Relaxed structures: I-42d AgGaS2(101) on P-4m2 InGaAs2(100) [zincblende (110)]

2 cells of AgGaS2(101) on 3 of InGaAs2(100), with [010] along [001]; the film is strained by +5.0% and +3.4% in the plane and −4.4% along its normal. The learned potential PET-MAD placed the film on the substrate, for up to three pairs of terminations. DFT then relaxed up to 6 Å on each side of the interface, with the rest of the substrate held and the rest of the film rigid, and the same atoms of each slab alone.

The interface (20 Ag, 36 As, 38 Ga, 18 In and 40 S atoms), relaxed in r2SCAN+rVV10:
152
Lattice="0 5.929 0 -12.3861 0 0 0 0 61.44" pbc="T T F"
As -8.261 1.472 6.88
As -4.133 1.472 6.88
As -0.004 1.472 6.88
Ga -10.325 2.571 7.649
Ga -6.197 2.571 7.649
Ga -2.068 2.571 7.649
In -8.256 0.029 9.115
In -4.128 0.029 9.115
In 0.001 0.029 9.115
As -10.323 4.346 9.31
As -6.194 4.346 9.31
As -2.065 4.346 9.31
As -12.384 1.565 11.286
As -8.255 1.565 11.286
As -4.127 1.565 11.286
Ga -10.32 2.944 11.351
Ga -6.191 2.944 11.351
Ga -2.063 2.944 11.351
In -8.257 0 13.387
In -4.129 0 13.387
In 0 0 13.387
As -10.322 4.327 13.387
As -6.193 4.327 13.387
As -2.064 4.327 13.387
As -8.257 1.602 15.451
As -4.129 1.602 15.451
As 0 1.602 15.451
Ga -10.322 2.965 15.451
Ga -6.193 2.965 15.451
Ga -2.064 2.965 15.451
In -8.257 0 17.516
In -4.129 0 17.516
In 0 0 17.516
As -10.322 4.327 17.516
As -6.193 4.327 17.516
As -2.064 4.327 17.516
As -8.257 1.602 19.58
As -4.129 1.602 19.58
As 0 1.602 19.58
Ga -10.322 2.965 19.58
Ga -6.193 2.965 19.58
Ga -2.064 2.965 19.58
In -8.257 0 21.645
In -4.129 0 21.645
In 0 0 21.645
As -10.322 4.327 21.645
As -6.193 4.327 21.645
As -2.064 4.327 21.645
As -8.257 1.602 23.709
As -4.129 1.602 23.709
As 0 1.602 23.709
Ga -10.322 2.965 23.709
Ga -6.193 2.965 23.709
Ga -2.064 2.965 23.709
As -2.059 4.38 25.679
In -12.367 0.009 25.77
In -8.268 0.024 25.828
In -4.151 0 25.766
As -10.314 4.323 25.788
As -6.218 4.313 25.81
As -0.028 1.585 27.832
As -4.044 1.672 27.77
Ga -6.178 2.855 27.832
Ga -10.384 2.951 27.849
Ga -1.983 3.12 27.759
As -8.304 1.605 27.973
In -3.953 5.758 29.563
As -6.13 4.297 29.836
As -10.523 4.497 29.829
In -8.232 5.794 29.931
In -0.347 0.123 30.008
As -2.055 4.09 29.952
S -10.385 3.197 31.72
S -4.588 0.714 31.882
Ga -0.002 1.638 32.105
Ga -5.868 4.736 32.253
S -7.933 0.026 32.571
S -1.581 3.008 33.048
Ga -9.816 4.813 33.342
Ga -3.513 1.952 33.474
S -11.416 0.414 33.873
S -5.312 3.387 33.973
Ag -7.364 1.868 34.306
Ag -1.083 5.025 34.522
S -9.179 3.537 35.129
S -3.063 0.541 35.222
Ag -11.062 1.991 35.944
Ag -4.934 4.972 36.029
S -7.016 0.406 36.465
S -0.763 3.327 36.518
Ga -2.472 1.845 36.996
Ga -8.665 4.809 36.996
S -10.589 0.05 37.566
S -4.396 3.015 37.566
Ga -6.317 1.844 38.14
Ga -0.124 4.809 38.14
S -1.874 0.328 38.619
S -8.067 3.293 38.619
Ag -10.14 1.931 39.277
Ag -3.947 4.896 39.277
S -5.858 0.545 39.964
S -12.051 3.509 39.964
Ag -1.575 1.932 40.643
Ag -7.768 4.896 40.643
S -9.842 0.332 41.305
S -3.649 3.296 41.305
Ga -5.397 1.845 41.787
Ga -11.59 4.809 41.787
S -1.128 0.05 42.357
S -7.321 3.015 42.357
Ga -9.242 1.844 42.932
Ga -3.049 4.809 42.932
S -4.799 0.328 43.411
S -10.992 3.293 43.411
Ag -0.679 1.931 44.068
Ag -6.872 4.896 44.068
S -8.783 0.545 44.755
S -2.59 3.509 44.755
Ag -4.501 1.932 45.434
Ag -10.694 4.896 45.434
S -0.381 0.332 46.097
S -6.574 3.296 46.097
Ga -8.322 1.845 46.579
Ga -2.129 4.809 46.579
S -4.053 0.05 47.149
S -10.246 3.015 47.149
Ga -12.168 1.844 47.723
Ga -5.974 4.809 47.723
S -7.724 0.328 48.202
S -1.531 3.293 48.202
Ag -3.605 1.931 48.86
Ag -9.798 4.896 48.86
S -11.708 0.545 49.546
S -5.515 3.509 49.546
Ag -7.357 1.871 50.251
Ag -1.164 4.835 50.251
S -3.195 0.324 50.867
S -9.387 3.289 50.867
Ga -11.111 1.822 51.35
Ga -4.918 4.787 51.35
S -6.819 0.026 51.972
S -0.626 2.99 51.972
Ga -2.504 1.725 52.602
Ga -8.697 4.69 52.602
S -10.555 0.189 52.927
S -4.362 3.154 52.927
Ag -6.723 2.147 53.304
Ag -0.529 5.111 53.304
Ag -9.489 1.928 54.113
Ag -3.296 4.892 54.113
S -1.944 0.823 54.568
S -8.137 3.788 54.568

The strained slab of I-42d AgGaS2(101) alone (20 Ag, 20 Ga and 40 S atoms), relaxed in r2SCAN+rVV10:
80
Lattice="0 5.929 0 -12.3861 0 0 0 0 35.84" pbc="T T F"
S -4.274 0.337 6.534
S -10.467 3.301 6.532
S -7.929 0.075 7.322
S -1.737 3.038 7.323
Ga -12.06 2.195 7.564
Ga -5.867 5.161 7.564
Ga -3.55 1.831 8.056
Ga -9.742 4.796 8.055
S -11.584 0.274 8.627
S -5.391 3.24 8.626
Ag -7.497 1.831 9.133
Ag -1.305 4.795 9.133
S -3.038 0.578 9.924
S -9.231 3.543 9.924
Ag -11.106 1.93 10.602
Ag -4.914 4.895 10.602
S -6.966 0.359 11.234
S -0.773 3.323 11.234
Ga -2.473 1.847 11.735
Ga -8.666 4.811 11.735
S -10.59 0.052 12.305
S -4.397 3.017 12.305
Ga -6.318 1.846 12.88
Ga -0.125 4.811 12.88
S -1.875 0.33 13.359
S -8.068 3.295 13.359
Ag -10.141 1.933 14.016
Ag -3.948 4.898 14.016
S -5.859 0.547 14.703
S -12.052 3.511 14.703
Ag -1.577 1.934 15.382
Ag -7.77 4.898 15.382
S -9.843 0.334 16.044
S -3.65 3.299 16.044
Ga -5.398 1.847 16.526
Ga -11.591 4.811 16.526
S -1.129 0.052 17.097
S -7.322 3.017 17.097
Ga -9.243 1.846 17.671
Ga -3.05 4.811 17.671
S -4.8 0.33 18.15
S -10.993 3.295 18.15
Ag -0.68 1.933 18.808
Ag -6.874 4.898 18.808
S -8.784 0.547 19.494
S -2.591 3.511 19.494
Ag -4.502 1.934 20.173
Ag -10.695 4.898 20.173
S -0.382 0.334 20.836
S -6.575 3.299 20.836
Ga -8.323 1.847 21.318
Ga -2.13 4.811 21.318
S -4.054 0.052 21.888
S -10.247 3.017 21.888
Ga -12.169 1.846 22.462
Ga -5.976 4.811 22.462
S -7.725 0.33 22.941
S -1.532 3.295 22.941
Ag -3.606 1.933 23.599
Ag -9.799 4.898 23.599
S -11.709 0.547 24.285
S -5.516 3.511 24.285
Ag -7.359 1.873 24.99
Ag -1.165 4.838 24.99
S -3.196 0.326 25.607
S -9.389 3.291 25.607
Ga -11.112 1.824 26.089
Ga -4.919 4.789 26.089
S -6.82 0.028 26.711
S -0.627 2.992 26.711
Ga -2.505 1.727 27.341
Ga -8.698 4.692 27.341
S -10.556 0.192 27.666
S -4.363 3.156 27.666
Ag -6.724 2.148 28.043
Ag -0.531 5.113 28.043
Ag -9.49 1.93 28.852
Ag -3.297 4.894 28.852
S -1.945 0.825 29.308
S -8.138 3.79 29.308

The interface (20 Ag, 36 As, 38 Ga, 18 In and 40 S atoms), relaxed in r2SCAN+rVV10:
152
Lattice="0 5.929 0 -12.3861 0 0 0 0 60.48" pbc="T T F"
As -10.328 4.101 6.538
As -6.199 4.101 6.538
As -2.07 4.101 6.538
In -8.263 5.509 7.176
In -4.135 5.509 7.176
In -0.006 5.509 7.176
Ga -10.32 2.978 8.738
Ga -6.192 2.978 8.738
Ga -2.063 2.978 8.738
As -8.257 1.605 8.784
As -4.128 1.605 8.784
As 0 1.605 8.784
As -10.321 4.307 10.853
As -6.193 4.307 10.853
As -2.064 4.307 10.853
In -8.256 5.923 10.876
In -4.128 5.923 10.876
In 0.001 5.923 10.876
As -8.257 1.602 12.925
As -4.129 1.602 12.925
As 0 1.602 12.925
Ga -10.322 2.965 12.925
Ga -6.193 2.965 12.925
Ga -2.064 2.965 12.925
In -8.257 0 14.99
In -4.129 0 14.99
In 0 0 14.99
As -10.322 4.327 14.99
As -6.193 4.327 14.99
As -2.064 4.327 14.99
As -8.257 1.602 17.054
As -4.129 1.602 17.054
As 0 1.602 17.054
Ga -10.322 2.965 17.054
Ga -6.193 2.965 17.054
Ga -2.064 2.965 17.054
In -8.257 0 19.119
In -4.129 0 19.119
In 0 0 19.119
As -10.322 4.327 19.119
As -6.193 4.327 19.119
As -2.064 4.327 19.119
As -8.257 1.602 21.183
As -4.129 1.602 21.183
As 0 1.602 21.183
Ga -10.322 2.965 21.183
Ga -6.193 2.965 21.183
Ga -2.064 2.965 21.183
In -8.257 0 23.247
In -4.129 0 23.247
In 0 0 23.247
As -10.322 4.327 23.247
As -6.193 4.327 23.247
As -2.064 4.327 23.247
As -12.374 1.602 25.29
As -8.263 1.599 25.326
Ga -6.197 2.948 25.328
Ga -2.046 2.949 25.281
Ga -10.336 2.972 25.289
As -4.134 1.579 25.363
As -1.944 4.396 27.25
As -10.361 4.344 27.318
In -4.122 5.752 27.34
In -8.295 5.907 27.38
In -12.319 0.171 27.47
As -6.251 4.276 27.467
Ga -1.918 2.859 29.119
As -4.016 1.498 29.343
As -8.398 1.692 29.409
Ga -6.125 2.738 29.424
Ga -10.575 3.118 29.441
As -0.017 1.499 29.694
S -8.273 0.284 31.199
S -2.564 3.857 31.201
Ga -10.249 4.578 31.418
Ga -3.78 1.908 31.712
S -5.876 3.084 31.911
S -11.765 5.897 32.516
Ga -7.71 1.905 32.781
Ga -1.391 4.977 32.822
S -9.337 3.404 33.249
S -3.16 0.529 33.381
Ag -5.211 4.915 33.667
Ag -11.41 2.102 33.889
S -7.045 0.623 34.537
S -0.981 3.57 34.599
Ag -8.965 5.003 35.293
Ag -2.829 2.095 35.471
S -4.919 3.447 35.842
S -11.038 0.425 35.904
Ga -6.555 1.908 36.381
Ga -0.362 4.872 36.381
S -2.286 0.114 36.951
S -8.479 3.078 36.951
Ga -10.4 1.907 37.526
Ga -4.207 4.872 37.526
S -5.957 0.392 38.005
S -12.15 3.356 38.005
Ag -1.838 1.995 38.662
Ag -8.031 4.959 38.662
S -9.941 0.608 39.349
S -3.748 3.572 39.349
Ag -5.659 1.995 40.028
Ag -11.852 4.96 40.028
S -1.539 0.395 40.691
S -7.732 3.36 40.691
Ga -9.48 1.908 41.173
Ga -3.287 4.872 41.173
S -5.211 0.114 41.743
S -11.404 3.078 41.743
Ga -0.94 1.907 42.317
Ga -7.133 4.872 42.317
S -8.882 0.392 42.796
S -2.689 3.356 42.796
Ag -4.763 1.995 43.454
Ag -10.956 4.959 43.454
S -0.48 0.608 44.14
S -6.673 3.572 44.14
Ag -8.584 1.995 44.819
Ag -2.391 4.96 44.819
S -4.465 0.395 45.482
S -10.658 3.36 45.482
Ga -0.019 1.908 45.964
Ga -6.212 4.872 45.964
S -8.136 0.114 46.534
S -1.943 3.078 46.534
Ga -3.865 1.907 47.108
Ga -10.058 4.872 47.108
S -11.807 0.392 47.587
S -5.614 3.356 47.587
Ag -7.688 1.995 48.245
Ag -1.495 4.959 48.245
S -3.406 0.608 48.931
S -9.599 3.572 48.931
Ag -11.441 1.934 49.636
Ag -5.248 4.899 49.636
S -7.278 0.388 50.253
S -1.085 3.352 50.253
Ga -2.808 1.886 50.735
Ga -9.001 4.85 50.735
S -10.903 0.089 51.357
S -4.71 3.054 51.357
Ga -6.587 1.788 51.987
Ga -0.394 4.753 51.987
S -2.252 0.253 52.312
S -8.445 3.217 52.312
Ag -10.806 2.21 52.689
Ag -4.613 5.174 52.689
Ag -1.186 1.991 53.498
Ag -7.379 4.956 53.498
S -6.027 0.886 53.954
S -12.22 3.851 53.954

The interface (20 Ag, 36 As, 38 Ga, 18 In and 40 S atoms), relaxed in r2SCAN+rVV10:
152
Lattice="0 5.929 0 -12.3861 0 0 0 0 61.44" pbc="T T F"
As -8.261 1.472 6.833
As -4.133 1.472 6.833
As -0.004 1.472 6.833
Ga -10.325 2.571 7.602
Ga -6.197 2.571 7.602
Ga -2.068 2.571 7.602
In -8.256 0.029 9.068
In -4.128 0.029 9.068
In 0.001 0.029 9.068
As -10.323 4.346 9.262
As -6.194 4.346 9.262
As -2.065 4.346 9.262
As -12.384 1.565 11.238
As -8.255 1.565 11.238
As -4.127 1.565 11.238
Ga -10.32 2.944 11.304
Ga -6.191 2.944 11.304
Ga -2.063 2.944 11.304
In -8.257 0 13.34
In -4.129 0 13.34
In 0 0 13.34
As -10.322 4.327 13.34
As -6.193 4.327 13.34
As -2.064 4.327 13.34
As -8.257 1.602 15.404
As -4.129 1.602 15.404
As 0 1.602 15.404
Ga -10.322 2.965 15.404
Ga -6.193 2.965 15.404
Ga -2.064 2.965 15.404
In -8.257 0 17.468
In -4.129 0 17.468
In 0 0 17.468
As -10.322 4.327 17.468
As -6.193 4.327 17.468
As -2.064 4.327 17.468
As -8.257 1.602 19.533
As -4.129 1.602 19.533
As 0 1.602 19.533
Ga -10.322 2.965 19.533
Ga -6.193 2.965 19.533
Ga -2.064 2.965 19.533
In -8.257 0 21.597
In -4.129 0 21.597
In 0 0 21.597
As -10.322 4.327 21.597
As -6.193 4.327 21.597
As -2.064 4.327 21.597
As -8.257 1.602 23.661
As -4.129 1.602 23.661
As 0 1.602 23.661
Ga -10.322 2.965 23.661
Ga -6.193 2.965 23.661
Ga -2.064 2.965 23.661
As -2.088 4.378 25.647
As -10.286 4.323 25.732
As -6.192 4.328 25.719
In -12.342 5.899 25.694
In -8.243 0.039 25.776
In -4.173 0.042 25.772
Ga -2.096 2.908 27.581
As -12.375 1.653 27.718
As -8.241 1.691 27.833
Ga -6.188 3.067 27.846
As -4.144 1.574 27.917
Ga -10.298 3.038 27.857
In -0.035 5.671 29.426
As -1.981 4.006 29.695
In -3.967 5.638 29.837
In -8.278 0.127 29.91
As -10.288 4.391 29.94
As -6.21 4.404 29.899
Ag -1.889 2.134 31.389
S -9.089 1.752 31.804
Ag -7.297 3.379 31.902
S -3.065 0.105 32.266
Ag -11.073 3.95 32.34
Ag -5.165 1.04 33.264
S -0.703 2.937 33.519
S -7.074 5.456 33.489
Ga -2.482 4.449 33.846
Ga -8.79 1.017 33.892
S -4.388 3.136 34.347
S -10.762 5.837 34.353
Ga -0.146 1.242 35.041
Ga -6.34 4.083 35.131
S -8.093 2.584 35.5
S -1.881 5.765 35.621
Ag -3.949 1.278 36.086
Ag -10.067 4.125 36.122
S -11.902 2.469 36.865
S -5.709 5.434 36.865
Ag -7.619 1.082 37.544
Ag -1.426 4.046 37.544
S -3.5 2.682 38.207
S -9.693 5.646 38.207
Ga -11.441 1.169 38.689
Ga -5.248 4.134 38.689
S -7.172 2.963 39.259
S -0.979 5.928 39.259
Ga -2.9 1.17 39.833
Ga -9.093 4.134 39.833
S -10.843 2.686 40.312
S -4.65 5.65 40.312
Ag -6.723 1.082 40.97
Ag -0.53 4.047 40.97
S -2.441 2.469 41.657
S -8.634 5.434 41.657
Ag -10.544 1.082 42.336
Ag -4.351 4.046 42.336
S -6.425 2.682 42.998
S -0.232 5.646 42.998
Ga -1.98 1.169 43.48
Ga -8.173 4.134 43.48
S -10.097 2.963 44.05
S -3.904 5.928 44.05
Ga -5.825 1.17 44.625
Ga -12.018 4.134 44.625
S -1.382 2.686 45.104
S -7.575 5.65 45.104
Ag -9.648 1.082 45.761
Ag -3.455 4.047 45.761
S -5.366 2.469 46.448
S -11.559 5.434 46.448
Ag -1.083 1.082 47.127
Ag -7.277 4.046 47.127
S -9.35 2.682 47.79
S -3.157 5.646 47.79
Ga -4.905 1.169 48.272
Ga -11.098 4.134 48.272
S -0.636 2.963 48.842
S -6.829 5.928 48.842
Ga -8.751 1.17 49.416
Ga -2.557 4.134 49.416
S -4.307 2.686 49.895
S -10.5 5.65 49.895
Ag -0.164 1.102 50.569
Ag -6.357 4.067 50.569
S -8.214 2.442 51.231
S -2.021 5.407 51.231
Ag -3.769 1.195 51.973
Ag -9.962 4.159 51.973
S -12.056 2.754 52.54
S -5.863 5.719 52.54
Ga -7.712 1.187 53.1
Ga -1.519 4.151 53.1
Ga -11.591 0.822 53.583
Ga -5.397 3.786 53.583
S -3.336 2.935 53.809
S -9.529 5.9 53.809
S -6.995 2.689 54.617
S -0.802 5.654 54.617

The strained slab of I-42d AgGaS2(101) alone (20 Ag, 20 Ga and 40 S atoms), relaxed in r2SCAN+rVV10:
80
Lattice="0 5.929 0 -12.3861 0 0 0 0 35.84" pbc="T T F"
S -9.311 2.217 6.544
S -3.118 5.181 6.543
Ag -1.78 1.138 6.944
Ag -7.973 4.103 6.944
Ag -4.532 0.902 7.802
Ag -10.725 3.867 7.802
S -0.69 2.835 8.169
S -6.883 5.8 8.169
Ga -8.725 1.316 8.498
Ga -2.532 4.28 8.498
S -10.611 0.053 9.118
S -4.418 3.018 9.117
Ga -0.125 1.216 9.75
Ga -6.318 4.181 9.75
S -8.036 2.708 10.236
S -1.843 5.673 10.236
Ag -3.876 1.181 10.827
Ag -10.068 4.146 10.828
S -11.906 2.489 11.555
S -5.713 5.454 11.555
Ag -7.623 1.102 12.235
Ag -1.43 4.066 12.235
S -3.504 2.702 12.897
S -9.697 5.666 12.897
Ga -11.445 1.189 13.379
Ga -5.252 4.154 13.379
S -0.983 0.019 13.949
S -7.176 2.983 13.949
Ga -2.904 1.19 14.524
Ga -9.097 4.154 14.524
S -10.847 2.705 15.003
S -4.654 5.67 15.003
Ag -6.727 1.102 15.66
Ag -0.534 4.067 15.66
S -2.445 2.489 16.347
S -8.638 5.454 16.347
Ag -10.548 1.102 17.026
Ag -4.355 4.066 17.026
S -6.429 2.702 17.689
S -0.236 5.666 17.689
Ga -1.984 1.189 18.171
Ga -8.177 4.154 18.171
S -3.908 0.019 18.741
S -10.101 2.983 18.741
Ga -5.829 1.19 19.315
Ga -12.022 4.154 19.315
S -1.386 2.705 19.794
S -7.579 5.67 19.794
Ag -9.652 1.102 20.451
Ag -3.459 4.067 20.451
S -5.37 2.489 21.138
S -11.563 5.454 21.138
Ag -1.087 1.102 21.817
Ag -7.28 4.066 21.817
S -9.354 2.702 22.48
S -3.161 5.666 22.48
Ga -4.909 1.189 22.962
Ga -11.102 4.154 22.962
S -6.833 0.019 23.532
S -0.64 2.983 23.532
Ga -8.754 1.19 24.106
Ga -2.561 4.154 24.106
S -4.311 2.705 24.585
S -10.504 5.67 24.585
Ag -0.168 1.122 25.259
Ag -6.361 4.087 25.259
S -8.218 2.462 25.921
S -2.025 5.427 25.921
Ag -3.773 1.215 26.663
Ag -9.966 4.179 26.663
S -12.059 2.774 27.23
S -5.866 5.739 27.23
Ga -7.716 1.207 27.791
Ga -1.522 4.171 27.791
Ga -11.595 0.842 28.273
Ga -5.401 3.806 28.273
S -3.34 2.955 28.5
S -9.533 5.92 28.5
S -6.999 2.709 29.307
S -0.806 5.673 29.307
